Relaxed structures from a DFT study of these cases:
- an O vacancy with added F near the interface of amorphous HfO2 on amorphous InGaZnO4
- an O vacancy near the interface of amorphous HfO2 on amorphous InGaZnO4

They can include metastable forms and reference structures, such as a clean host or a free molecule. Learned potentials proposed many of the starting structures, and made any amorphous part.

A periodic cell (Ga20Hf40In20O159Zn20), relaxed in r2SCAN:
259
Lattice="11 0 0 0 11 0 0 0 26.3517" pbc="T T T"
O 7.863 1.054 0.06
O 6.048 8.408 0.111
In 1.718 9.325 0.237
O 4.367 5.719 0.444
O 5.171 0.099 0.465
Ga 0.865 4.352 0.715
O 3.436 8.283 0.675
In 9.524 2.175 0.894
O 10.368 5.606 0.882
Zn 5.238 2.032 1.004
O 0.211 7.977 1.121
O 7.624 9.796 1.537
Zn 6.988 7.532 1.602
O 7.186 5.454 1.692
In 4.84 9.593 1.831
In 1.887 1.065 1.917
In 9.7 9.595 1.864
O 0.752 10.315 1.855
O 0.752 2.865 1.986
O 1.842 5.393 1.975
Zn 7.274 0.619 2.078
O 3.664 2.177 2.203
In 3.639 6.631 2.211
Ga 8.997 5.535 2.25
O 8.798 7.486 2.305
O 6.628 2.451 2.362
Ga 0.659 6.795 2.479
O 9.266 0.869 2.642
O 9.223 3.683 2.655
O 5.365 7.777 2.783
O 3.207 10.475 2.845
Zn 2.956 3.805 2.884
Zn 6.191 4.239 2.905
O 1.987 7.855 3.143
O 5.85 10.894 3.409
O 4.509 4.924 3.462
O 10.465 5.955 3.642
Ga 1.618 9.648 3.592
Zn 4.232 0.97 3.735
In 0.109 3.869 3.797
Zn 8.139 2.484 3.867
O 10.351 9.336 3.933
O 1.236 0.667 4.102
O 7.679 6.024 4.513
In 9.138 7.645 4.516
In 10.208 0.422 4.61
O 2.007 4.034 4.571
In 5.806 7.231 4.751
Ga 6.845 10.426 4.856
O 3.689 6.886 4.968
O 7.308 8.697 4.981
O 6.77 3.305 5.056
O 8.183 0.726 5.229
O 10.202 2.674 5.21
O 3.757 1.771 5.416
In 3.653 4.864 5.533
O 2.084 9.498 5.451
Ga 7.284 4.858 5.888
In 2.032 0.681 6.114
Zn 5.442 2.198 6.118
Ga 3.025 8.081 6.153
O 6.004 0.138 6.348
O 5.659 5.659 6.309
O 9.947 7.588 6.456
O 10.985 10.819 6.525
O 4.778 8.559 6.718
Zn 0.404 8.88 6.778
Ga 10.627 3.123 6.955
Ga 7.769 1.025 7.097
O 0.121 4.838 7.366
O 8.396 4.925 7.351
O 1.832 7.523 7.42
O 3.272 4.556 7.545
Ga 9.795 6.152 7.546
Ga 4.916 10.211 7.521
O 0.995 1.995 7.643
Zn 5.616 7.046 7.693
O 3.181 10.815 7.747
O 9.203 2.219 7.784
O 6.489 2.259 7.76
Zn 1.753 5.699 8.095
O 8.519 10.658 8.078
In 10.428 0.491 8.502
O 7.274 7.349 8.618
O 0.633 9.642 8.871
In 7.805 3.539 8.954
O 5.818 10.484 9.078
Zn 2.021 2.421 9.178
Ga 4.255 4.62 9.159
O 4.516 6.589 9.2
O 10.363 6.726 9.268
In 7.63 9.25 9.258
Ga 2.414 10.104 9.292
Zn 5.535 1.496 9.5
O 3.922 2.757 9.566
O 6.107 4.625 9.68
Ga 10.968 8.365 10.047
O 3.667 9.006 10.048
O 2.495 5.464 10.077
O 2.077 0.573 10.318
O 9.299 3.988 10.365
O 10.059 1.016 10.512
O 7.141 2.184 10.456
In 6.385 6.617 10.455
Ga 3.245 7.2 10.537
O 9.332 9.013 10.579
Ga 9.737 5.725 10.704
O 1.277 2.95 10.933
O 1.452 7.927 11.068
O 6.558 8.782 11.076
Ga 4.996 9.87 11.126
O 5.037 0.7 11.307
In 8.243 0.777 11.489
O 8.23 6.364 11.526
Zn 0.62 0.411 11.612
In 3.361 1.866 11.585
Ga 1.867 4.58 11.644
O 0.122 5.308 11.844
O 4.659 6.655 11.866
In 10.345 3.17 12.04
Zn 6.615 3.331 12.06
O 3.514 3.895 12.193
In 8.58 8.407 12.492
O 0.217 9.834 12.607
Ga 4.888 4.98 12.713
O 4.346 9.376 12.799
Ga 1.032 8.22 12.954
O 8.15 10.446 13.046
O 7.592 2.034 13.081
O 10.711 1.474 13.174
O 2.579 0.924 13.277
O 10.362 7.389 13.35
O 2.015 6.568 13.375
Zn 5.504 8.029 13.437
O 1.157 3.796 13.542
Zn 7.97 5.704 13.592
O 9.483 4.423 13.803
O 7.252 7.463 13.758
Zn 10.151 10.637 13.952
Hf 0.215 5.61 14.067
Zn 3.286 10.239 14.1
Hf 1.374 2.015 14.455
O 4.379 5.412 14.545
Hf 7.355 0.875 14.73
O 1.883 8.73 14.674
O 5.559 2.177 15.174
Hf 3.004 6.992 15.176
O 7.335 4.884 15.324
O 4.733 8.058 15.303
O 0.617 0.212 15.499
Hf 5.573 4.138 15.512
O 8.915 10.759 15.466
O 8.395 2.232 15.797
O 1.659 5.549 15.787
O 10.178 5.908 15.829
O 5.991 10.737 15.774
O 2.825 2.504 15.851
O 0.046 2.707 15.919
O 3.274 10.615 16.013
Hf 9.166 4.151 16.091
Hf 4.453 1.128 16.581
Hf 9.978 1.057 16.596
Hf 1.338 9.643 16.667
Hf 5.809 8.927 16.765
O 7.505 7.974 16.936
O 2.399 7.767 17.079
O 10.784 8.193 17.091
O 5.383 4.349 17.413
Hf 0.567 6.338 17.379
Hf 1.718 3.284 17.462
O 10.85 4.282 17.619
O 8.258 4.648 17.823
O 10.446 10.534 17.869
O 5.074 7.366 17.964
O 5.826 1.451 18.051
Hf 9.042 8.735 18.129
O 9.309 1.95 18.312
O 3.44 2.239 18.27
Hf 6.724 6.098 18.277
O 2.23 10.221 18.326
O 2.076 5.092 18.523
O 5.053 9.909 18.479
O 0.993 1.91 18.639
O 7.933 10.366 18.573
Hf 3.513 8.466 19.01
Hf 5.177 3.171 19.188
O 8.091 7.203 19.242
Hf 9.782 3.774 19.272
O 10.566 6.098 19.279
Hf 6.285 0.213 19.74
Hf 9.637 0.411 19.659
Hf 2.516 0.8 19.691
O 1.649 7.745 19.678
O 5.804 5.273 19.787
O 9.965 8.865 19.983
O 6.815 2.497 20.176
Hf 1.366 5.74 20.339
O 4.532 1.247 20.373
O 8.56 4.786 20.465
O 0.481 0.143 20.616
O 2.963 9.9 20.608
O 0.38 4.016 20.687
O 4.233 7.578 20.668
O 9.648 2.21 20.77
O 4.115 3.799 20.802
O 8.077 0.153 20.931
Hf 9.256 6.681 20.906
Hf 0.77 9.092 21.037
O 2.237 1.974 21.378
O 5.961 9.887 21.43
Hf 4.646 5.696 21.619
Hf 7.538 3.536 21.746
O 0.152 6.997 21.739
Hf 0.349 2.238 21.873
O 7.907 7.804 21.877
O 2.518 5.892 21.972
Hf 4.102 2.309 22.325
O 6.493 5.176 22.316
Hf 4.162 9.198 22.253
Hf 7.879 9.759 22.403
O 2.063 8.659 22.6
O 10.052 9.537 22.568
O 4.01 0.203 22.834
O 8.943 5.582 22.823
O 6.144 2.413 22.869
O 5.073 7.366 23.091
O 4.132 4.272 23.223
O 8.697 2.876 23.277
O 0.582 0.811 23.448
Hf 1.522 6.93 23.442
O 0.393 3.398 23.512
Hf 7.238 6.702 23.557
O 8.493 0.095 24.017
O 7.225 8.748 24.119
O 3.239 2.097 24.289
Hf 9.674 4.418 24.353
Hf 10.382 10.408 24.372
O 3.945 9.252 24.506
O 6.101 0.301 24.563
Hf 7.284 1.992 24.585
O 0.083 6.015 24.598
O 2.948 6.33 24.698
Hf 4.105 0.228 24.867
O 5.884 5.836 24.9
O 0.597 8.626 24.887
Hf 1.184 2.055 25
Hf 3.991 4.351 25.189
O 8.494 6.332 25.23
Hf 4.575 7.417 25.327
O 8.225 3.602 25.627
O 5.557 3.062 25.728
Hf 7.258 10.023 25.789
O 10.773 0.802 25.917
O 10.736 3.343 25.923
Hf 10.149 7.275 25.871
O 9.284 9.243 25.907
O 2.25 3.684 26.009
O 2.366 0.388 26.113
Zn 6.85 4.833 26.255

A periodic cell (Ga20Hf40In20O159Zn20, charge +1, net moment 1 μB), relaxed in r2SCAN:
259
Lattice="11 0 0 0 11 0 0 0 26.3517" pbc="T T T"
O 7.883 1.053 0.055
O 6.048 8.407 0.119
In 1.719 9.322 0.241
O 4.359 5.714 0.449
O 5.181 0.092 0.469
Ga 0.858 4.341 0.722
O 3.431 8.272 0.677
In 9.543 2.156 0.9
O 10.369 5.602 0.875
Zn 5.222 2.03 1
O 0.206 7.967 1.123
O 7.63 9.79 1.535
Zn 6.968 7.498 1.602
O 7.173 5.432 1.689
In 4.84 9.57 1.824
In 1.878 1.046 1.909
In 9.692 9.56 1.865
O 0.736 10.301 1.856
O 0.736 2.839 1.981
O 1.828 5.363 2.003
Zn 7.258 0.607 2.06
O 3.649 2.16 2.204
Ga 8.989 5.52 2.226
In 3.629 6.605 2.22
O 6.618 2.432 2.345
O 8.778 7.463 2.306
Ga 0.647 6.779 2.481
O 9.223 3.676 2.639
O 9.249 0.875 2.658
O 5.351 7.753 2.797
O 3.199 10.448 2.834
Zn 2.948 3.781 2.908
Zn 6.185 4.216 2.906
O 1.982 7.832 3.142
O 5.843 10.868 3.399
O 4.503 4.888 3.477
O 10.451 5.942 3.644
Ga 1.614 9.623 3.583
Zn 4.223 0.94 3.714
Zn 8.145 2.451 3.825
In 0.1 3.859 3.785
O 10.324 9.301 3.934
O 1.228 0.619 4.101
O 7.653 6.002 4.532
In 9.115 7.612 4.52
In 10.194 0.39 4.596
O 1.987 3.995 4.6
In 5.779 7.19 4.765
Ga 6.836 10.385 4.839
O 6.775 3.277 5.008
O 3.663 6.816 4.97
O 7.284 8.658 5.003
O 8.168 0.683 5.226
O 10.209 2.645 5.195
O 3.738 1.736 5.397
O 2.059 9.435 5.449
In 3.643 4.8 5.565
Ga 7.26 4.812 5.876
Zn 5.437 2.166 6.04
In 2.023 0.627 6.095
Ga 2.991 8.011 6.142
O 5.974 0.089 6.332
O 5.632 5.588 6.33
O 9.918 7.534 6.479
O 10.961 10.763 6.504
O 4.756 8.456 6.732
Zn 0.384 8.822 6.763
Ga 10.656 3.067 6.932
Ga 7.742 0.986 7.072
O 0.071 4.781 7.442
O 8.335 4.911 7.379
O 1.821 7.458 7.437
Ga 4.876 10.137 7.466
O 1.01 1.935 7.616
O 3.261 4.508 7.598
Ga 9.76 6.113 7.585
O 9.209 2.175 7.747
O 6.471 2.271 7.673
Zn 5.554 6.944 7.735
O 3.145 10.724 7.719
Zn 1.733 5.63 8.088
O 8.463 10.615 8.075
In 10.405 0.414 8.45
O 7.206 7.256 8.691
O 0.596 9.559 8.841
In 7.833 3.466 8.88
O 5.743 10.395 9.048
Zn 2.035 2.264 9.171
In 7.564 9.189 9.228
Ga 4.163 4.524 9.283
O 4.542 6.412 9.29
O 10.251 6.69 9.335
Ga 2.387 9.978 9.262
Zn 5.503 1.381 9.398
O 3.949 2.661 9.542
O 3.659 8.886 10.016
O 6.116 4.453 10.085
O 2.428 5.388 10.146
Ga 10.904 8.344 10.059
O 7.204 1.928 10.186
O 2.16 0.444 10.305
O 10.099 0.967 10.428
O 9.04 3.981 10.54
In 6.357 6.599 10.559
Ga 3.17 7.132 10.571
O 9.274 9.051 10.579
Ga 9.649 5.7 10.785
O 1.373 2.743 10.961
O 1.395 7.912 11.07
O 6.525 8.77 11.093
Ga 4.95 9.838 11.098
O 5.102 0.669 11.304
In 8.293 0.667 11.333
Zn 0.648 0.594 11.575
In 3.404 1.791 11.571
Zn 6.714 3.31 11.598
Ga 1.742 4.391 11.661
O 8.189 6.404 11.668
O 0.022 5.184 11.893
O 4.593 6.726 11.917
O 3.557 3.863 12.133
In 9.862 3.213 12.373
In 8.586 8.506 12.516
O 0.217 9.929 12.558
O 7.798 2.269 12.841
Ga 4.621 5.127 12.822
O 4.266 9.408 12.782
Ga 1.03 8.315 12.952
O 8.038 10.565 13.011
O 10.749 1.568 13.201
O 2.614 0.978 13.315
O 10.368 7.446 13.332
O 2.016 6.69 13.418
Zn 5.524 8.202 13.482
O 1.249 3.906 13.581
Zn 7.998 5.93 13.774
O 9.458 4.562 13.949
O 7.269 7.677 13.858
Zn 10.273 10.722 13.973
Hf 0.265 5.695 14.105
Zn 3.283 10.299 14.137
Hf 1.435 2.111 14.465
Hf 7.389 0.962 14.615
O 4.324 5.484 14.631
O 1.849 8.842 14.708
O 5.615 2.26 15.094
Hf 2.989 7.135 15.231
O 4.733 8.169 15.322
O 7.309 4.999 15.371
O 8.94 10.864 15.377
O 0.657 0.304 15.503
Hf 5.569 4.2 15.543
O 8.428 2.328 15.688
O 6.08 10.832 15.726
O 1.667 5.652 15.809
O 2.888 2.609 15.852
O 0.085 2.787 15.918
O 10.194 5.998 15.863
O 3.33 10.696 16.045
Hf 9.19 4.236 16.145
Hf 9.984 1.145 16.561
Hf 4.505 1.213 16.557
Hf 1.308 9.73 16.71
Hf 5.843 9.024 16.781
O 7.511 8.019 16.95
O 2.398 7.858 17.108
O 10.792 8.258 17.114
O 5.38 4.379 17.434
Hf 0.58 6.409 17.422
Hf 1.746 3.349 17.484
O 10.861 4.345 17.631
O 8.25 4.709 17.843
O 10.467 10.61 17.812
O 5.084 7.434 17.95
O 5.848 1.503 18.042
Hf 9.043 8.775 18.144
O 9.314 2.009 18.273
O 3.457 2.281 18.269
Hf 6.726 6.165 18.293
O 2.233 10.284 18.346
O 2.086 5.148 18.54
O 5.08 9.964 18.487
O 7.941 10.418 18.538
O 1.004 1.991 18.663
Hf 3.524 8.524 19.025
Hf 5.192 3.21 19.207
Hf 9.806 3.8 19.288
O 10.565 6.152 19.297
O 8.104 7.253 19.266
Hf 9.665 0.439 19.638
Hf 2.539 0.854 19.7
O 1.651 7.79 19.682
Hf 6.309 0.262 19.75
O 5.803 5.324 19.792
O 9.982 9.002 19.96
O 6.831 2.525 20.186
O 4.551 1.287 20.376
Hf 1.371 5.789 20.364
O 8.56 4.8 20.46
O 0.504 0.196 20.616
O 2.986 9.946 20.613
O 9.675 2.23 20.744
O 0.381 4.065 20.707
O 4.241 7.618 20.669
O 4.128 3.831 20.813
O 8.107 0.174 20.914
Hf 9.256 6.672 20.933
Hf 0.774 9.146 21.05
O 2.252 2.015 21.392
O 5.982 9.925 21.43
Hf 4.65 5.731 21.629
O 0.15 7.036 21.744
Hf 7.547 3.566 21.765
Hf 0.361 2.257 21.877
O 7.928 7.822 21.889
O 2.526 5.933 21.984
Hf 4.114 2.34 22.342
O 6.494 5.201 22.32
Hf 4.173 9.229 22.261
Hf 7.895 9.78 22.395
O 2.075 8.694 22.599
O 10.077 9.558 22.562
O 4.025 0.229 22.841
O 8.938 5.574 22.818
O 6.159 2.437 22.879
O 5.079 7.385 23.094
O 4.134 4.294 23.23
O 8.726 2.873 23.262
O 0.59 0.825 23.445
O 0.409 3.41 23.52
Hf 1.524 6.97 23.457
Hf 7.237 6.72 23.571
O 8.506 0.11 24.007
O 7.229 8.768 24.113
O 3.25 2.117 24.304
Hf 9.682 4.42 24.355
Hf 10.391 10.419 24.375
O 3.955 9.267 24.51
O 6.112 0.312 24.569
Hf 7.31 1.989 24.578
O 0.082 6.025 24.586
O 2.942 6.346 24.706
Hf 4.116 0.24 24.876
O 5.885 5.853 24.908
O 0.607 8.629 24.885
Hf 1.191 2.062 25
Hf 3.983 4.355 25.197
O 8.498 6.346 25.225
Hf 4.571 7.423 25.331
O 8.218 3.613 25.602
O 5.552 3.074 25.739
Hf 7.261 10.024 25.79
O 10.79 0.799 25.92
O 10.729 3.338 25.921
Hf 10.151 7.278 25.864
O 9.289 9.246 25.899
O 2.243 3.689 26.016
O 2.373 0.385 26.117
Zn 6.819 4.803 26.256

A periodic cell (Ga20Hf40In20O159Zn20, charge +1, net moment 1 μB), relaxed in r2SCAN:
259
Lattice="11 0 0 0 11 0 0 0 26.3517" pbc="T T T"
O 7.881 1.046 0.051
O 6.05 8.403 0.112
In 1.721 9.319 0.235
O 4.363 5.708 0.443
O 5.179 0.09 0.466
Ga 0.862 4.341 0.715
O 3.435 8.271 0.673
In 9.539 2.155 0.894
O 10.369 5.598 0.864
Zn 5.229 2.026 0.997
O 0.211 7.965 1.12
O 7.634 9.787 1.531
Zn 6.98 7.505 1.595
O 7.182 5.437 1.684
In 4.846 9.574 1.824
In 1.889 1.05 1.907
In 9.7 9.568 1.862
O 0.748 10.302 1.855
O 0.75 2.845 1.98
O 1.835 5.371 1.992
Zn 7.266 0.605 2.06
O 3.66 2.167 2.204
Ga 8.998 5.523 2.225
In 3.637 6.611 2.209
O 6.627 2.435 2.344
O 8.789 7.468 2.304
Ga 0.661 6.788 2.481
O 9.232 3.677 2.638
O 9.258 0.873 2.652
O 5.361 7.756 2.787
O 3.21 10.456 2.836
Zn 2.959 3.789 2.903
Zn 6.192 4.219 2.899
O 1.994 7.839 3.147
O 5.854 10.873 3.405
O 4.514 4.904 3.475
O 10.463 5.947 3.637
Ga 1.627 9.633 3.587
Zn 4.235 0.949 3.717
Zn 8.154 2.457 3.827
In 0.114 3.865 3.781
O 10.341 9.313 3.934
O 1.242 0.632 4.101
O 7.673 6.007 4.527
In 9.129 7.624 4.514
In 10.21 0.402 4.6
O 2.003 4.012 4.595
In 5.798 7.194 4.751
Ga 6.851 10.399 4.846
O 6.788 3.282 5.016
O 3.685 6.841 4.982
O 7.296 8.668 4.999
O 8.186 0.698 5.228
O 10.219 2.655 5.19
O 3.756 1.753 5.4
O 2.085 9.462 5.456
In 3.659 4.821 5.558
Ga 7.28 4.82 5.877
In 2.04 0.652 6.102
Zn 5.453 2.179 6.056
Ga 3.02 8.041 6.153
O 6.001 0.113 6.342
O 5.656 5.606 6.328
O 9.943 7.561 6.464
O 10.987 10.796 6.518
O 4.776 8.494 6.744
Zn 0.403 8.855 6.761
Ga 10.661 3.089 6.925
Ga 7.765 1.006 7.081
O 0.097 4.808 7.394
O 8.356 4.923 7.378
O 1.84 7.498 7.444
Ga 4.909 10.166 7.489
O 1.017 1.969 7.63
O 3.28 4.542 7.594
Ga 9.779 6.134 7.561
O 6.485 2.287 7.699
Zn 5.625 6.989 7.711
O 3.184 10.786 7.74
O 9.224 2.195 7.751
Zn 1.744 5.666 8.061
O 8.508 10.639 8.07
In 10.428 0.457 8.482
O 7.272 7.287 8.671
In 7.858 3.489 8.908
O 0.636 9.611 8.857
O 5.797 10.423 9.058
Zn 2.018 2.363 9.181
In 7.623 9.221 9.238
Ga 4.196 4.573 9.267
O 4.612 6.462 9.269
O 10.342 6.705 9.289
Ga 2.417 10.059 9.276
Zn 5.527 1.424 9.412
O 3.933 2.715 9.567
Ga 10.962 8.351 10.037
O 3.685 8.956 10.026
O 6.141 4.461 10.11
O 2.514 5.451 10.125
O 7.243 1.962 10.221
O 2.099 0.524 10.316
O 9.226 3.981 10.43
O 10.131 1.016 10.488
In 6.408 6.617 10.537
Ga 3.239 7.191 10.552
O 9.329 9.025 10.562
Ga 9.724 5.717 10.733
O 1.322 2.918 10.949
O 1.449 7.936 11.072
O 6.57 8.779 11.082
Ga 5.012 9.868 11.098
O 5.054 0.706 11.261
In 8.322 0.77 11.46
Zn 0.641 0.392 11.627
In 3.365 1.819 11.583
O 8.248 6.38 11.593
Zn 6.606 3.264 11.653
Ga 1.877 4.541 11.679
O 0.133 5.285 11.838
O 4.634 6.741 11.911
In 10.347 3.181 12.061
O 3.599 3.876 12.164
In 8.622 8.463 12.493
O 0.149 9.816 12.603
Ga 4.705 5.141 12.819
O 4.373 9.444 12.798
O 7.437 2.126 12.942
Ga 1.031 8.224 12.954
O 8.105 10.504 13.028
O 10.678 1.481 13.171
O 2.53 0.912 13.259
O 10.373 7.372 13.348
O 2.046 6.575 13.376
O 1.212 3.801 13.529
Zn 5.568 8.17 13.491
Zn 8.065 5.804 13.652
O 9.52 4.432 13.811
O 7.297 7.554 13.787
Zn 10.147 10.648 13.978
Hf 0.244 5.615 14.079
Zn 3.282 10.255 14.112
Hf 1.361 2.013 14.474
Hf 7.295 0.925 14.65
O 4.349 5.427 14.632
O 1.869 8.757 14.658
O 5.517 2.2 15.157
Hf 2.991 7.062 15.215
O 7.338 4.906 15.267
O 4.735 8.103 15.313
O 8.849 10.793 15.426
O 0.579 0.227 15.479
Hf 5.595 4.145 15.541
O 8.344 2.267 15.725
O 5.98 10.77 15.738
O 1.653 5.588 15.787
O 10.171 5.926 15.818
O 2.795 2.506 15.857
O 0.001 2.72 15.895
O 3.241 10.644 16.014
Hf 9.17 4.163 16.081
Hf 4.444 1.137 16.592
Hf 9.913 1.073 16.561
Hf 1.303 9.684 16.693
Hf 5.827 8.965 16.785
O 7.5 7.964 16.945
O 2.381 7.811 17.084
O 10.77 8.209 17.084
O 5.403 4.375 17.426
Hf 0.548 6.356 17.383
Hf 1.715 3.303 17.48
O 10.844 4.298 17.608
O 8.245 4.674 17.793
O 10.448 10.562 17.82
O 5.83 1.479 18.043
O 5.074 7.404 17.964
Hf 9.034 8.744 18.133
O 9.287 1.958 18.281
O 3.439 2.26 18.27
Hf 6.729 6.128 18.29
O 2.209 10.258 18.335
O 2.068 5.114 18.52
O 5.036 9.955 18.457
O 7.914 10.374 18.535
O 0.982 1.958 18.674
Hf 3.508 8.497 19.021
Hf 5.183 3.19 19.2
Hf 9.784 3.762 19.262
O 10.558 6.13 19.271
O 8.099 7.226 19.262
Hf 9.66 0.403 19.645
Hf 6.298 0.243 19.741
Hf 2.521 0.825 19.708
O 1.645 7.769 19.678
O 5.795 5.299 19.791
O 9.971 8.972 19.956
O 6.818 2.506 20.184
Hf 1.36 5.763 20.341
O 4.537 1.265 20.373
O 8.542 4.776 20.428
O 0.499 0.168 20.619
O 2.976 9.924 20.606
O 9.664 2.205 20.742
O 0.358 4.047 20.69
O 4.233 7.6 20.666
O 4.118 3.811 20.805
O 8.093 0.154 20.908
Hf 9.252 6.645 20.917
Hf 0.765 9.117 21.045
O 2.241 2 21.389
O 5.973 9.901 21.42
Hf 4.643 5.71 21.621
O 0.142 7.014 21.73
Hf 7.547 3.552 21.76
Hf 0.349 2.249 21.872
O 7.933 7.801 21.883
O 2.515 5.905 21.966
Hf 4.109 2.324 22.333
O 6.488 5.185 22.313
Hf 4.169 9.211 22.255
Hf 7.891 9.759 22.389
O 2.07 8.671 22.593
O 10.07 9.543 22.558
O 4.019 0.214 22.835
O 8.932 5.541 22.796
O 6.155 2.425 22.874
O 5.075 7.37 23.088
O 4.132 4.281 23.223
O 8.722 2.857 23.262
O 0.583 0.817 23.441
Hf 1.525 6.942 23.442
O 0.406 3.403 23.513
Hf 7.235 6.704 23.56
O 8.501 0.092 24.003
O 7.223 8.754 24.106
O 3.249 2.106 24.297
Hf 9.68 4.411 24.351
Hf 10.389 10.408 24.369
O 3.953 9.256 24.504
O 6.109 0.302 24.564
Hf 7.305 1.981 24.575
O 0.082 6.015 24.578
O 2.945 6.334 24.696
Hf 4.114 0.23 24.869
O 5.886 5.842 24.903
O 0.606 8.621 24.882
Hf 1.19 2.053 24.995
Hf 3.984 4.346 25.189
O 8.506 6.336 25.203
Hf 4.573 7.415 25.325
O 8.218 3.604 25.602
O 5.554 3.067 25.733
Hf 7.263 10.016 25.783
O 10.787 0.79 25.915
O 10.732 3.33 25.918
Hf 10.156 7.271 25.858
O 9.288 9.236 25.895
O 2.244 3.683 26.008
O 2.374 0.382 26.113
Zn 6.821 4.798 26.255
